Relaxed surfaces of ZrSBr (Pmmn)

Miller indices refer to the conventional cell with roughly a = 3.7 Å, b = 5.1 Å, c = 7.8 Å. A slab's termination, or an adsorbate's site, needn't be the most stable one. Unless it was free, the lattice is the bulk crystal's, which may come from another functional.

A (001) slab (4 Br, 4 S and 4 Zr atoms), relaxed in r2SCAN+rVV10:
12
Lattice="3.7216 0 0 0 5.0619 0 0 0 28.3071" pbc="T T F"
Br 2.791 1.265 7.481
S 0.93 3.796 9.294
Zr 0.93 1.265 9.484
Zr 2.791 3.796 11.087
S 2.791 1.265 11.279
Br 0.93 3.796 13.083
Br 2.791 1.265 15.224
S 0.93 3.796 17.028
Zr 0.93 1.265 17.22
Zr 2.791 3.796 18.823
S 2.791 1.265 19.013
Br 0.93 3.796 20.826
